Relaxed structures: F-43m ZnTe(110) on P212121 BeO2H2(001)

3 cells of ZnTe(110) on 4 of BeO2H2(001), with [1-10] along [100]; the film is strained by +3.0% and +0.0% in the plane and −0.6% along its normal. The learned potential PET-MAD placed the film on the substrate, for up to three pairs of terminations. DFT then relaxed up to 6 Å on each side of the interface, with the rest of the substrate held and the rest of the film rigid, and the same atoms of each slab alone.

The interface (40 Be, 80 H, 80 O, 27 Te and 27 Zn atoms), relaxed in r2SCAN+rVV10:
254
Lattice="4.4319 0 0 0 18.2575 0 0 0 50.4" pbc="T T F"
H 3.654 2.675 7.134
H 3.654 7.24 7.134
H 3.654 11.804 7.134
H 3.654 16.369 7.134
O 3.87 1.785 7.422
O 3.87 6.35 7.422
O 3.87 10.914 7.422
O 3.87 15.478 7.422
Be 2.769 1.133 8.22
Be 2.769 5.698 8.22
Be 2.769 10.262 8.22
Be 2.769 14.827 8.22
H 0.731 1.938 8.258
H 0.731 6.503 8.258
H 0.731 11.067 8.258
H 0.731 15.632 8.258
O 2.971 4.243 8.692
O 2.971 8.808 8.692
O 2.971 13.372 8.692
O 2.971 17.936 8.692
O 1.567 1.91 8.829
O 1.567 6.474 8.829
O 1.567 11.038 8.829
O 1.567 15.603 8.829
H 3.905 4.068 8.901
H 3.905 8.632 8.901
H 3.905 13.197 8.901
H 3.905 17.761 8.901
Be 2.069 3.239 9.606
Be 2.069 7.803 9.606
Be 2.069 12.367 9.606
Be 2.069 16.932 9.606
H 0.985 0.481 9.996
H 0.985 5.046 9.996
H 0.985 9.61 9.996
H 0.985 14.174 9.996
O 0.824 4.101 10.16
O 0.824 8.665 10.16
O 0.824 13.229 10.16
O 0.824 17.794 10.16
O 3.033 2.744 10.832
O 3.033 7.308 10.832
O 3.033 11.872 10.832
O 3.033 16.437 10.832
H 3.232 1.801 10.979
H 3.232 6.365 10.979
H 3.232 10.93 10.979
H 3.232 15.494 10.979
Be 4.272 3.645 11.378
Be 4.272 8.21 11.378
Be 4.272 12.774 11.378
Be 4.272 17.338 11.378
H 1.632 2.614 11.985
H 1.632 7.178 11.985
H 1.632 11.743 11.985
H 1.632 16.307 11.985
O 3.692 0.413 12.092
O 3.692 4.977 12.092
O 3.692 9.541 12.092
O 3.692 14.106 12.092
O 0.74 2.695 12.384
O 0.74 7.259 12.384
O 0.74 11.824 12.384
O 0.74 16.388 12.384
H 2.8 0.332 12.491
H 2.8 4.896 12.491
H 2.8 9.461 12.491
H 2.8 14.025 12.491
Be 0.158 1.366 13.096
Be 0.158 5.93 13.096
Be 0.158 10.494 13.096
Be 0.158 15.059 13.096
H 1.192 4.073 13.488
H 1.192 8.637 13.488
H 1.192 13.202 13.488
H 1.192 17.766 13.488
O 1.395 0.455 13.64
O 1.395 5.019 13.64
O 1.395 9.583 13.64
O 1.395 14.148 13.64
O 3.611 1.827 14.315
O 3.611 6.392 14.315
O 3.611 10.956 14.315
O 3.611 15.521 14.315
H 3.408 2.773 14.466
H 3.408 7.338 14.466
H 3.408 11.902 14.466
H 3.408 16.466 14.466
Be 2.374 0.917 14.859
Be 2.374 5.481 14.859
Be 2.374 10.045 14.859
Be 2.374 14.61 14.859
H 0.584 1.95 15.464
H 0.584 6.515 15.464
H 0.584 11.079 15.464
H 0.584 15.643 15.464
O 2.955 4.152 15.571
O 2.955 8.716 15.571
O 2.955 13.28 15.571
O 2.955 17.845 15.571
O 1.476 1.87 15.862
O 1.476 6.434 15.862
O 1.476 10.998 15.862
O 1.476 15.563 15.862
H 3.848 4.232 15.97
H 3.848 8.797 15.97
H 3.848 13.361 15.97
H 3.848 17.926 15.97
Be 2.058 3.199 16.575
Be 2.058 7.763 16.575
Be 2.058 12.328 16.575
Be 2.058 16.892 16.575
H 1.024 0.491 16.967
H 1.024 5.056 16.967
H 1.024 9.62 16.967
H 1.024 14.184 16.967
O 0.821 4.11 17.118
O 0.821 8.674 17.118
O 0.821 13.238 17.118
O 0.821 17.803 17.118
O 3.037 2.737 17.794
O 3.037 7.301 17.794
O 3.037 11.866 17.794
O 3.037 16.43 17.794
H 3.24 1.791 17.945
H 3.24 6.355 17.945
H 3.24 10.92 17.945
H 3.24 15.484 17.945
Be 4.274 3.648 18.338
Be 4.274 8.212 18.338
Be 4.274 12.777 18.338
Be 4.274 17.341 18.338
H 1.632 2.614 18.943
H 1.632 7.178 18.943
H 1.632 11.743 18.943
H 1.632 16.307 18.943
O 3.692 0.413 19.05
O 3.692 4.977 19.05
O 3.692 9.541 19.05
O 3.692 14.106 19.05
O 0.74 2.695 19.341
O 0.74 7.259 19.341
O 0.74 11.824 19.341
O 0.74 16.388 19.341
H 2.8 0.332 19.448
H 2.8 4.896 19.448
H 2.8 9.461 19.448
H 2.8 14.025 19.448
Be 0.155 1.377 20.034
Be 0.189 15.044 20.035
Be 0.131 5.936 20.077
Be 0.14 10.511 20.083
H 1.233 13.189 20.429
H 1.197 17.798 20.42
O 1.393 0.487 20.535
H 1.161 4.07 20.531
H 1.185 8.664 20.552
O 1.445 14.132 20.571
O 1.338 5.019 20.679
O 1.36 9.611 20.702
O 3.59 1.873 21.207
O 3.52 6.394 21.275
O 3.563 11.005 21.271
O 3.674 15.503 21.267
H 3.514 2.815 21.385
H 3.401 7.345 21.412
H 3.462 16.451 21.398
H 3.438 11.953 21.463
Be 2.36 0.998 21.744
Be 2.43 14.622 21.786
Be 2.228 5.599 21.895
Be 2.326 10.178 21.896
H 0.596 15.566 22.349
O 2.89 17.89 22.404
H 0.489 11.109 22.536
H 0.566 1.73 22.617
O 1.484 2.035 22.635
H 0.411 6.536 22.556
O 2.952 13.33 22.626
O 1.353 6.743 22.681
O 2.884 8.87 22.743
O 1.528 15.639 22.659
O 1.42 11.204 22.806
O 2.655 4.388 22.929
H 3.755 17.892 22.975
Be 1.755 17.115 23.097
H 3.77 13.482 23.175
H 3.643 9.011 23.347
Be 1.717 8.052 23.394
Be 1.812 12.581 23.449
Be 1.697 3.277 23.497
H 3.066 4.822 23.704
O 0.517 17.697 23.702
H 1.045 14.463 23.85
O 0.737 13.562 24.065
H 0.604 0.076 24.417
O 0.75 8.747 24.383
H 1.018 9.661 24.566
O 0.864 3.376 24.77
H 0.879 4.223 25.233
Te 2.943 6.272 25.928
Te 2.865 0.503 26.021
Te 2.9 11.978 25.982
Zn 0.697 7.694 26.199
Zn 0.661 13.398 26.168
Zn 0.661 1.931 26.256
Te 0.676 15.425 27.914
Zn 2.894 17.003 27.971
Zn 2.889 4.887 28.201
Te 0.672 9.311 28.239
Te 0.669 3.452 28.344
Zn 2.88 10.761 28.289
Te 2.892 0.192 30.244
Zn 0.676 13.99 30.199
Zn 0.675 1.69 30.328
Te 2.892 12.465 30.286
Te 2.885 6.379 30.353
Zn 0.67 7.793 30.365
Te 0.674 3.3 32.43
Zn 2.891 4.789 32.43
Te 0.674 9.386 32.43
Zn 2.891 10.875 32.43
Te 0.674 15.472 32.43
Zn 2.891 16.961 32.43
Te 2.89 0.257 34.569
Zn 0.675 1.746 34.569
Te 2.89 6.343 34.569
Zn 0.675 7.832 34.569
Te 2.89 12.429 34.569
Zn 0.675 13.918 34.569
Te 0.674 3.3 36.708
Zn 2.891 4.789 36.708
Te 0.674 9.386 36.708
Zn 2.891 10.875 36.708
Te 0.674 15.472 36.708
Zn 2.891 16.961 36.708
Zn 0.675 1.735 38.821
Zn 0.675 7.821 38.821
Zn 0.675 13.907 38.821
Te 2.89 0.243 38.857
Te 2.89 6.329 38.857
Te 2.89 12.415 38.857
Te 0.672 3.305 40.958
Zn 2.889 4.796 41.042
Te 0.672 9.391 40.958
Zn 2.889 10.882 41.042
Te 0.672 15.477 40.958
Zn 2.889 16.968 41.042
Zn 0.669 1.278 42.576
Zn 0.669 7.364 42.576
Zn 0.669 13.45 42.576
Te 2.886 0.102 43.276
Te 2.886 6.188 43.276
Te 2.886 12.274 43.276

The strained slab of F-43m ZnTe(110) alone (27 Te and 27 Zn atoms), relaxed in r2SCAN+rVV10:
54
Lattice="4.4319 0 0 0 18.2575 0 0 0 30.72" pbc="T T F"
Te 2.881 0.107 6.654
Te 2.879 6.193 6.653
Te 2.879 12.28 6.654
Zn 0.663 1.287 7.352
Zn 0.662 7.372 7.352
Zn 0.662 13.459 7.352
Zn 2.88 4.805 8.891
Zn 2.88 10.89 8.89
Zn 2.882 16.977 8.891
Te 0.664 3.314 8.972
Te 0.663 9.399 8.971
Te 0.665 15.485 8.972
Te 2.883 0.253 11.074
Zn 0.668 1.744 11.109
Te 2.883 6.338 11.073
Zn 0.668 7.83 11.109
Te 2.883 12.424 11.073
Zn 0.669 13.915 11.11
Te 0.666 3.31 13.221
Zn 2.883 4.799 13.221
Te 0.666 9.396 13.221
Zn 2.883 10.885 13.221
Te 0.666 15.482 13.221
Zn 2.883 16.97 13.221
Te 2.882 0.267 15.36
Zn 0.667 1.756 15.36
Te 2.882 6.353 15.36
Zn 0.667 7.842 15.36
Te 2.882 12.439 15.36
Zn 0.667 13.928 15.36
Te 0.666 3.31 17.499
Zn 2.883 4.799 17.499
Te 0.666 9.396 17.499
Zn 2.883 10.885 17.499
Te 0.666 15.482 17.499
Zn 2.883 16.97 17.499
Te 2.882 0.253 19.648
Zn 0.667 1.745 19.612
Te 2.882 6.339 19.648
Zn 0.667 7.831 19.612
Te 2.882 12.425 19.648
Zn 0.667 13.917 19.612
Te 0.663 3.315 21.75
Te 0.663 9.4 21.75
Te 0.663 15.486 21.75
Zn 2.881 4.806 21.833
Zn 2.881 10.892 21.833
Zn 2.881 16.978 21.833
Zn 0.66 1.288 23.367
Zn 0.66 7.374 23.367
Zn 0.66 13.46 23.367
Te 2.878 0.112 24.067
Te 2.878 6.197 24.067
Te 2.878 12.283 24.067

The interface (40 Be, 80 H, 80 O, 27 Te and 27 Zn atoms), relaxed in r2SCAN+rVV10:
254
Lattice="4.4319 0 0 0 18.2575 0 0 0 50.4" pbc="T T F"
H 0.676 1.941 6.855
H 0.676 6.505 6.855
H 0.676 11.069 6.855
H 0.676 15.634 6.855
O 1.456 1.761 7.382
O 1.456 6.325 7.382
O 1.456 10.89 7.382
O 1.456 15.454 7.382
H 1.105 0.419 8.17
H 1.105 4.983 8.17
H 1.105 9.548 8.17
H 1.105 14.112 8.17
Be 1.891 2.905 8.258
Be 1.891 7.47 8.258
Be 1.891 12.034 8.258
Be 1.891 16.599 8.258
O 0.988 4.099 8.618
O 0.988 8.663 8.618
O 0.988 13.227 8.618
O 0.988 17.792 8.618
O 3.141 2.715 9.167
O 3.141 7.279 9.167
O 3.141 11.843 9.167
O 3.141 16.408 9.167
H 3.413 1.787 9.292
H 3.413 6.351 9.292
H 3.413 10.916 9.292
H 3.413 15.48 9.292
Be 4.344 3.678 9.728
Be 4.344 8.243 9.728
Be 4.344 12.807 9.728
Be 4.344 17.371 9.728
O 3.733 0.407 10.467
H 1.667 2.579 10.505
O 3.733 4.972 10.467
H 1.667 7.144 10.505
O 3.733 9.536 10.467
H 1.667 11.708 10.505
O 3.733 14.1 10.467
H 1.667 16.272 10.505
H 2.821 0.318 10.796
O 0.749 2.691 10.794
H 2.821 4.883 10.796
O 0.749 7.255 10.794
H 2.821 9.447 10.796
O 0.749 11.819 10.794
H 2.821 14.011 10.796
O 0.749 16.384 10.794
Be 0.156 1.354 11.498
Be 0.156 5.918 11.498
Be 0.156 10.482 11.498
Be 0.156 15.047 11.498
H 1.192 4.073 11.889
H 1.192 8.637 11.889
H 1.192 13.202 11.889
H 1.192 17.766 11.889
O 1.395 0.455 12.041
O 1.395 5.019 12.041
O 1.395 9.583 12.041
O 1.395 14.148 12.041
O 3.611 1.827 12.716
O 3.611 6.392 12.716
O 3.611 10.956 12.716
O 3.611 15.521 12.716
H 3.408 2.773 12.868
H 3.408 7.338 12.868
H 3.408 11.902 12.868
H 3.408 16.466 12.868
Be 2.374 0.917 13.26
Be 2.374 5.481 13.26
Be 2.374 10.045 13.26
Be 2.374 14.61 13.26
H 0.584 1.95 13.865
H 0.584 6.515 13.865
H 0.584 11.079 13.865
H 0.584 15.643 13.865
O 2.955 4.152 13.972
O 2.955 8.716 13.972
O 2.955 13.28 13.972
O 2.955 17.845 13.972
O 1.476 1.87 14.264
O 1.476 6.434 14.264
O 1.476 10.998 14.264
O 1.476 15.563 14.264
H 3.848 4.232 14.371
H 3.848 8.797 14.371
H 3.848 13.361 14.371
H 3.848 17.926 14.371
Be 2.058 3.199 14.976
Be 2.058 7.763 14.976
Be 2.058 12.328 14.976
Be 2.058 16.892 14.976
H 1.024 0.491 15.368
H 1.024 5.056 15.368
H 1.024 9.62 15.368
H 1.024 14.184 15.368
O 0.821 4.11 15.519
O 0.821 8.674 15.519
O 0.821 13.238 15.519
O 0.821 17.803 15.519
O 3.037 2.737 16.195
O 3.037 7.301 16.195
O 3.037 11.866 16.195
O 3.037 16.43 16.195
H 3.24 1.791 16.346
H 3.24 6.355 16.346
H 3.24 10.92 16.346
H 3.24 15.484 16.346
Be 4.274 3.648 16.739
Be 4.274 8.212 16.739
Be 4.274 12.777 16.739
Be 4.274 17.341 16.739
H 1.632 2.614 17.344
H 1.632 7.178 17.344
H 1.632 11.743 17.344
H 1.632 16.307 17.344
O 3.692 0.413 17.451
O 3.692 4.977 17.451
O 3.692 9.541 17.451
O 3.692 14.106 17.451
O 0.74 2.695 17.742
O 0.74 7.259 17.742
O 0.74 11.824 17.742
O 0.74 16.388 17.742
H 2.8 0.332 17.849
H 2.8 4.896 17.849
H 2.8 9.461 17.849
H 2.8 14.025 17.849
Be 0.158 1.366 18.455
Be 0.158 5.93 18.455
Be 0.158 10.494 18.455
Be 0.158 15.059 18.455
H 1.192 4.073 18.847
H 1.192 8.637 18.847
H 1.192 13.202 18.847
H 1.192 17.766 18.847
O 1.395 0.455 18.998
O 1.395 5.019 18.998
O 1.395 9.583 18.998
O 1.395 14.148 18.998
O 3.611 1.827 19.674
O 3.611 6.392 19.674
O 3.611 10.956 19.674
O 3.611 15.521 19.674
H 3.431 2.772 19.838
H 3.404 7.333 19.815
H 3.406 11.899 19.772
H 3.442 16.467 19.815
Be 2.372 0.93 20.231
Be 2.379 5.48 20.217
Be 2.37 10.056 20.21
Be 2.364 14.647 20.208
O 2.998 4.142 20.928
H 0.6 6.497 20.909
O 2.978 8.716 20.895
O 2.993 13.333 20.882
H 0.611 1.961 20.967
H 0.594 11.104 20.985
H 0.608 15.676 21.011
O 2.977 17.863 20.998
H 3.928 13.444 21.086
H 3.908 4.284 21.233
O 1.513 6.411 21.234
H 3.905 8.829 21.155
O 1.534 11.038 21.224
O 1.523 1.847 21.285
O 1.531 15.578 21.3
H 3.886 18.022 21.286
Be 2.262 12.271 21.93
Be 2.176 3.154 21.993
Be 2.159 7.686 21.959
Be 2.183 16.858 22.056
H 1.255 9.586 22.442
H 1.241 5.035 22.469
O 0.972 8.658 22.521
H 1.219 0.493 22.57
O 0.988 4.1 22.584
H 1.329 14.18 22.556
O 3.482 11.747 22.779
O 1.192 13.241 22.786
O 1.03 17.817 22.789
O 3.337 2.642 23.028
O 3.264 7.225 23.017
O 3.348 16.335 23.083
H 3.443 10.848 23.301
Be 4.121 8.441 23.357
Be 4.274 12.856 23.435
Be 4.213 3.854 23.543
H 3.34 6.343 23.499
H 3.168 1.888 23.61
H 3.221 15.533 23.618
Be 4.238 17.476 23.694
O 3.515 9.659 24.009
O 3.604 5.038 24.264
H 2.584 13.451 24.334
H 2.683 9.511 24.482
O 3.508 13.719 24.452
O 3.53 0.2 24.673
H 2.826 4.815 24.789
H 2.674 18.036 24.854
Te 1.379 2.856 26.119
Te 1.334 15.651 26.189
Zn 3.633 1.44 26.379
Te 1.265 9.023 26.389
Zn 3.58 14.256 26.436
Zn 3.473 7.849 27.006
Zn 1.328 4.316 28.305
Te 3.537 12.277 28.265
Zn 1.319 10.757 28.384
Te 3.546 5.806 28.513
Zn 1.332 16.79 28.528
Te 3.552 18.231 28.539
Te 1.33 9.119 30.523
Zn 3.544 13.668 30.539
Zn 3.545 1.542 30.619
Te 1.328 2.981 30.591
Zn 3.546 7.575 30.555
Te 1.329 15.146 30.582
Zn 1.329 4.548 32.703
Te 3.544 6.037 32.703
Zn 1.329 10.634 32.703
Te 3.544 12.122 32.703
Zn 1.329 16.719 32.703
Te 3.544 18.208 32.703
Zn 3.545 1.505 34.842
Te 1.328 2.994 34.842
Zn 3.545 7.591 34.842
Te 1.328 9.079 34.842
Zn 3.545 13.677 34.842
Te 1.328 15.165 34.842
Zn 1.329 4.548 36.98
Te 3.544 6.037 36.98
Zn 1.329 10.634 36.98
Te 3.544 12.122 36.98
Zn 1.329 16.719 36.98
Te 3.544 18.208 36.98
Zn 3.545 1.516 39.094
Te 1.328 3.008 39.13
Zn 3.545 7.601 39.094
Te 1.328 9.093 39.13
Zn 3.545 13.687 39.094
Te 1.328 15.179 39.13
Te 3.541 6.032 41.231
Te 3.541 12.118 41.231
Te 3.541 18.203 41.231
Zn 1.327 4.541 41.315
Zn 1.327 10.627 41.315
Zn 1.327 16.712 41.315
Zn 3.538 1.972 42.848
Zn 3.538 8.058 42.848
Zn 3.538 14.144 42.848
Te 1.324 3.149 43.548
Te 1.324 9.235 43.548
Te 1.324 15.321 43.548
